Relaxed structures from a DFT study of the reaction BH* → B* + H* (decomposition of an adsorbed fragment; the group's H moves to a surface Ge atom that is two bonds from its site) bridging the two atoms of one dimer (Ge and Ge) on otherwise clean Ge(001)-2×1

They can include metastable forms and reference structures, such as a clean host or a free molecule. Learned potentials proposed many of the starting structures, and made any amorphous part.

A slab (BGe112H33), relaxed in r2SCAN+rVV10 with the first 64 atoms held:
146
Lattice="16.001 0 0 0 16.001 0 0 0 25" pbc="T T F"
H 2 0.829 6
H 6 0.829 6
H 10.001 0.829 6
H 14.001 0.829 6
H 2 3.171 6
H 6 3.171 6
H 10.001 3.171 6
H 14.001 3.171 6
H 2 4.829 6
H 6 4.829 6
H 10.001 4.829 6
H 14.001 4.829 6
H 2 7.171 6
H 6 7.171 6
H 10.001 7.171 6
H 14.001 7.171 6
H 2 8.83 6
H 6 8.83 6
H 10.001 8.83 6
H 14.001 8.83 6
H 2 11.172 6
H 6 11.172 6
H 10.001 11.172 6
H 14.001 11.172 6
H 2 12.83 6
H 6 12.83 6
H 10.001 12.83 6
H 14.001 12.83 6
H 2 15.172 6
H 6 15.172 6
H 10.001 15.172 6
H 14.001 15.172 6
Ge 2 2 7
Ge 6 2 7
Ge 10.001 2 7
Ge 14.001 2 7
Ge 2 6 7
Ge 6 6 7
Ge 10.001 6 7
Ge 14.001 6 7
Ge 2 10.001 7
Ge 6 10.001 7
Ge 10.001 10.001 7
Ge 14.001 10.001 7
Ge 2 14.001 7
Ge 6 14.001 7
Ge 10.001 14.001 7
Ge 14.001 14.001 7
Ge 0 2 8.414
Ge 4 2 8.414
Ge 8.001 2 8.414
Ge 12.001 2 8.414
Ge 0 6 8.414
Ge 4 6 8.414
Ge 8.001 6 8.414
Ge 12.001 6 8.414
Ge 0 10.001 8.414
Ge 4 10.001 8.414
Ge 8.001 10.001 8.414
Ge 12.001 10.001 8.414
Ge 0 14.001 8.414
Ge 4 14.001 8.414
Ge 8.001 14.001 8.414
Ge 12.001 14.001 8.414
Ge 4.017 0 9.828
Ge 7.939 -0.001 9.826
Ge 12.011 -0.001 9.826
Ge 15.939 -0.001 9.821
Ge 4.056 3.997 9.817
Ge 7.99 4 9.825
Ge 12.053 4.001 9.828
Ge 15.987 4 9.821
Ge 4.013 8.001 9.827
Ge 7.948 8.001 9.827
Ge 12.018 7.999 9.825
Ge 15.933 8.001 9.825
Ge 4.063 12.001 9.823
Ge 7.986 12.004 9.817
Ge 12.064 12.002 9.819
Ge 15.987 12.001 9.825
Ge 1.969 -0.002 11.143
Ge 2.03 3.997 11.143
Ge 1.965 8 11.143
Ge 2.034 12.002 11.143
Ge 10.028 11.988 11.129
Ge 10.023 4.02 11.165
Ge 9.979 7.989 11.155
Ge 9.967 15.999 11.153
Ge 6.024 3.983 11.311
Ge 14.028 3.992 11.32
Ge 5.978 8 11.326
Ge 13.969 7.999 11.339
Ge 6.033 12.001 11.324
Ge 14.029 12 11.327
Ge 5.976 15.999 11.336
Ge 13.973 15.997 11.324
Ge 2.003 1.998 12.532
Ge 10.008 2.004 12.538
Ge 1.99 5.998 12.53
Ge 1.998 10.002 12.532
Ge 10.046 9.996 12.516
Ge 2.003 14.001 12.535
Ge 10.013 13.984 12.528
Ge 10.026 6.017 12.573
Ge 6.007 1.999 12.798
Ge 14.007 1.994 12.781
Ge 5.968 5.981 12.758
Ge 13.995 5.982 12.783
Ge 5.999 10.002 12.788
Ge 13.985 10.011 12.796
Ge 6.006 13.994 12.794
Ge 14.005 14.001 12.786
Ge 0.089 1.867 14.123
Ge 8.098 1.866 14.14
Ge 3.915 2.13 14.127
Ge 11.931 2.14 14.125
Ge 3.902 5.866 14.124
Ge 11.916 5.906 14.141
Ge 8.046 6.028 14.097
Ge 0.075 6.124 14.121
Ge 0.078 9.874 14.121
Ge 8.122 9.97 14.081
Ge 3.911 10.132 14.131
Ge 11.887 10.137 14.134
Ge 3.917 13.87 14.13
Ge 11.922 13.881 14.13
Ge 0.088 14.129 14.127
Ge 8.1 14.132 14.126
Ge 3.015 -0.001 14.913
Ge 11.025 0.013 14.903
Ge 0.982 3.998 14.911
Ge 3.003 8 14.906
Ge 0.984 11.998 14.914
Ge 9.045 3.963 14.953
Ge 9.054 12.048 14.955
Ge 11.605 8.037 15.36
Ge 8.467 7.998 15.496
Ge 3.373 3.998 15.742
Ge 11.436 4.007 15.747
Ge 0.609 7.999 15.733
Ge 3.375 12.002 15.745
Ge 0.624 15.999 15.74
Ge 8.637 15.995 15.74
Ge 11.438 12.01 15.767
B 10.108 7.419 16.469
H 10.075 6.458 17.171

A slab (BGe112H33), relaxed in r2SCAN+rVV10 with the first 64 atoms held:
146
Lattice="16.001 0 0 0 16.001 0 0 0 25" pbc="T T F"
H 2 0.829 6
H 6 0.829 6
H 10.001 0.829 6
H 14.001 0.829 6
H 2 3.171 6
H 6 3.171 6
H 10.001 3.171 6
H 14.001 3.171 6
H 2 4.829 6
H 6 4.829 6
H 10.001 4.829 6
H 14.001 4.829 6
H 2 7.171 6
H 6 7.171 6
H 10.001 7.171 6
H 14.001 7.171 6
H 2 8.83 6
H 6 8.83 6
H 10.001 8.83 6
H 14.001 8.83 6
H 2 11.172 6
H 6 11.172 6
H 10.001 11.172 6
H 14.001 11.172 6
H 2 12.83 6
H 6 12.83 6
H 10.001 12.83 6
H 14.001 12.83 6
H 2 15.172 6
H 6 15.172 6
H 10.001 15.172 6
H 14.001 15.172 6
Ge 2 2 7
Ge 6 2 7
Ge 10.001 2 7
Ge 14.001 2 7
Ge 2 6 7
Ge 6 6 7
Ge 10.001 6 7
Ge 14.001 6 7
Ge 2 10.001 7
Ge 6 10.001 7
Ge 10.001 10.001 7
Ge 14.001 10.001 7
Ge 2 14.001 7
Ge 6 14.001 7
Ge 10.001 14.001 7
Ge 14.001 14.001 7
Ge 0 2 8.414
Ge 4 2 8.414
Ge 8.001 2 8.414
Ge 12.001 2 8.414
Ge 0 6 8.414
Ge 4 6 8.414
Ge 8.001 6 8.414
Ge 12.001 6 8.414
Ge 0 10.001 8.414
Ge 4 10.001 8.414
Ge 8.001 10.001 8.414
Ge 12.001 10.001 8.414
Ge 0 14.001 8.414
Ge 4 14.001 8.414
Ge 8.001 14.001 8.414
Ge 12.001 14.001 8.414
Ge 4.023 0.002 9.833
Ge 7.95 0 9.837
Ge 15.936 0 9.826
Ge 4.057 3.998 9.822
Ge 7.99 4.001 9.831
Ge 12.058 4.001 9.827
Ge 15.98 4.001 9.83
Ge 4.01 8 9.824
Ge 7.944 7.999 9.812
Ge 12.036 8 9.808
Ge 15.945 8.001 9.815
Ge 4.05 12.003 9.818
Ge 7.984 12 9.823
Ge 12.064 12.001 9.82
Ge 15.978 12 9.828
Ge 12.011 15.997 9.83
Ge 1.969 0.004 11.143
Ge 2.028 4.001 11.146
Ge 1.966 7.999 11.148
Ge 9.988 7.979 11.103
Ge 2.023 12.002 11.147
Ge 10.031 12.013 11.143
Ge 9.98 0.005 11.175
Ge 10.031 3.973 11.164
Ge 5.984 0.018 11.349
Ge 13.967 0.005 11.335
Ge 6.023 3.98 11.324
Ge 14.021 3.999 11.337
Ge 5.979 7.993 11.315
Ge 13.985 7.994 11.316
Ge 6.019 12.023 11.314
Ge 14.02 11.997 11.34
Ge 2 2.001 12.538
Ge 1.984 6.001 12.541
Ge 10.018 6.014 12.512
Ge 1.986 10.001 12.535
Ge 10.034 9.973 12.472
Ge 2 14.004 12.533
Ge 9.989 1.989 12.574
Ge 10.021 13.99 12.562
Ge 5.942 10.011 12.745
Ge 6.035 2.009 12.835
Ge 13.977 2.001 12.802
Ge 5.965 5.992 12.767
Ge 13.962 6.01 12.787
Ge 13.98 9.982 12.785
Ge 5.998 14.007 12.8
Ge 14.001 14.002 12.794
Ge 8.056 10.079 14.025
Ge 0.076 1.869 14.122
Ge 3.918 2.139 14.132
Ge 3.9 5.867 14.135
Ge 8.073 5.863 14.056
Ge 11.866 6.004 14.148
Ge 0.054 6.129 14.121
Ge 0.065 9.864 14.127
Ge 11.873 9.953 14.122
Ge 3.892 10.132 14.136
Ge 3.907 13.879 14.133
Ge 0.086 14.132 14.126
Ge 8.141 1.958 14.165
Ge 11.909 2.203 14.164
Ge 11.93 13.868 14.161
Ge 8.083 14.187 14.152
Ge 9.009 7.98 14.767
Ge 3.011 0.012 14.916
Ge 11.023 0.036 14.926
Ge 0.966 4.001 14.91
Ge 2.999 7.996 14.913
B 11.02 8.012 14.936
Ge 0.973 11.996 14.91
Ge 9.094 12.104 14.927
Ge 8.886 3.969 15.395
Ge 0.619 0.003 15.739
Ge 8.64 0.05 15.729
Ge 3.358 4 15.748
Ge 0.597 7.993 15.741
Ge 11.455 11.904 15.72
Ge 3.364 12.008 15.746
Ge 11.422 4.103 15.802
Ge 12.701 7.951 15.909
H 8.121 4.066 16.733

A slab (BGe112H33), relaxed in r2SCAN+rVV10 with the first 64 atoms held:
146
Lattice="16.001 0 0 0 16.001 0 0 0 25" pbc="T T F"
H 2 0.829 6
H 6 0.829 6
H 10.001 0.829 6
H 14.001 0.829 6
H 2 3.171 6
H 6 3.171 6
H 10.001 3.171 6
H 14.001 3.171 6
H 2 4.829 6
H 6 4.829 6
H 10.001 4.829 6
H 14.001 4.829 6
H 2 7.171 6
H 6 7.171 6
H 10.001 7.171 6
H 14.001 7.171 6
H 2 8.83 6
H 6 8.83 6
H 10.001 8.83 6
H 14.001 8.83 6
H 2 11.172 6
H 6 11.172 6
H 10.001 11.172 6
H 14.001 11.172 6
H 2 12.83 6
H 6 12.83 6
H 10.001 12.83 6
H 14.001 12.83 6
H 2 15.172 6
H 6 15.172 6
H 10.001 15.172 6
H 14.001 15.172 6
Ge 2 2 7
Ge 6 2 7
Ge 10.001 2 7
Ge 14.001 2 7
Ge 2 6 7
Ge 6 6 7
Ge 10.001 6 7
Ge 14.001 6 7
Ge 2 10.001 7
Ge 6 10.001 7
Ge 10.001 10.001 7
Ge 14.001 10.001 7
Ge 2 14.001 7
Ge 6 14.001 7
Ge 10.001 14.001 7
Ge 14.001 14.001 7
Ge 0 2 8.414
Ge 4 2 8.414
Ge 8.001 2 8.414
Ge 12.001 2 8.414
Ge 0 6 8.414
Ge 4 6 8.414
Ge 8.001 6 8.414
Ge 12.001 6 8.414
Ge 0 10.001 8.414
Ge 4 10.001 8.414
Ge 8.001 10.001 8.414
Ge 12.001 10.001 8.414
Ge 0 14.001 8.414
Ge 4 14.001 8.414
Ge 8.001 14.001 8.414
Ge 12.001 14.001 8.414
Ge 7.949 0.001 9.836
Ge 12.009 0.003 9.828
Ge 15.939 0.001 9.824
Ge 4.05 3.998 9.817
Ge 7.985 4.001 9.823
Ge 12.065 3.999 9.818
Ge 15.978 4.002 9.828
Ge 4.014 8.002 9.827
Ge 7.942 8.003 9.814
Ge 12.032 8 9.809
Ge 15.949 8.001 9.814
Ge 4.059 12.003 9.822
Ge 7.982 11.997 9.832
Ge 12.049 11.996 9.827
Ge 15.984 12 9.83
Ge 4.026 15.999 9.834
Ge 2.023 4.002 11.146
Ge 10.035 3.985 11.14
Ge 1.968 8.002 11.147
Ge 9.985 8.012 11.108
Ge 2.031 12.003 11.148
Ge 1.971 15.998 11.142
Ge 10.023 12.015 11.166
Ge 9.978 15.988 11.174
Ge 13.968 0.004 11.328
Ge 6.017 3.982 11.312
Ge 14.019 4.003 11.339
Ge 5.982 8.018 11.325
Ge 13.987 7.999 11.311
Ge 6.019 12.024 11.331
Ge 14.016 12.003 11.329
Ge 5.986 15.983 11.352
Ge 1.999 1.999 12.528
Ge 1.982 6.002 12.537
Ge 10.019 6.017 12.476
Ge 1.99 10.001 12.54
Ge 9.993 9.972 12.527
Ge 2.004 14.004 12.541
Ge 10.012 2.006 12.556
Ge 9.964 13.998 12.566
Ge 5.941 5.993 12.742
Ge 5.995 1.999 12.798
Ge 13.997 2.001 12.798
Ge 13.973 6.017 12.787
Ge 5.989 10.018 12.785
Ge 13.994 9.991 12.775
Ge 6.055 13.998 12.841
Ge 13.998 14.004 12.785
Ge 8.047 5.958 14.031
Ge 8.082 1.839 14.148
Ge 0.088 1.869 14.125
Ge 3.903 2.126 14.129
Ge 3.893 5.875 14.133
Ge 0.06 6.137 14.127
Ge 11.86 6.051 14.118
Ge 0.069 9.871 14.13
Ge 11.89 9.914 14.108
Ge 3.908 10.138 14.131
Ge 8.074 10.25 14.111
Ge 3.929 13.866 14.126
Ge 11.908 13.911 14.117
Ge 0.081 14.132 14.127
Ge 11.921 2.164 14.159
Ge 8.148 13.956 14.195
Ge 8.962 8.082 14.773
Ge 10.968 0.027 14.942
Ge 9.076 3.932 14.932
Ge 0.972 4.006 14.907
Ge 3.004 8.011 14.913
Ge 0.977 12.001 14.913
Ge 3.014 15.989 14.913
B 10.981 7.987 14.956
Ge 11.138 11.921 15.392
Ge 0.622 0 15.742
Ge 3.363 3.998 15.742
Ge 11.444 4.115 15.727
Ge 0.601 8.002 15.747
Ge 3.368 12.007 15.744
Ge 8.596 15.942 15.702
Ge 8.599 12.038 15.781
Ge 12.688 8.019 15.893
H 11.893 11.937 16.742
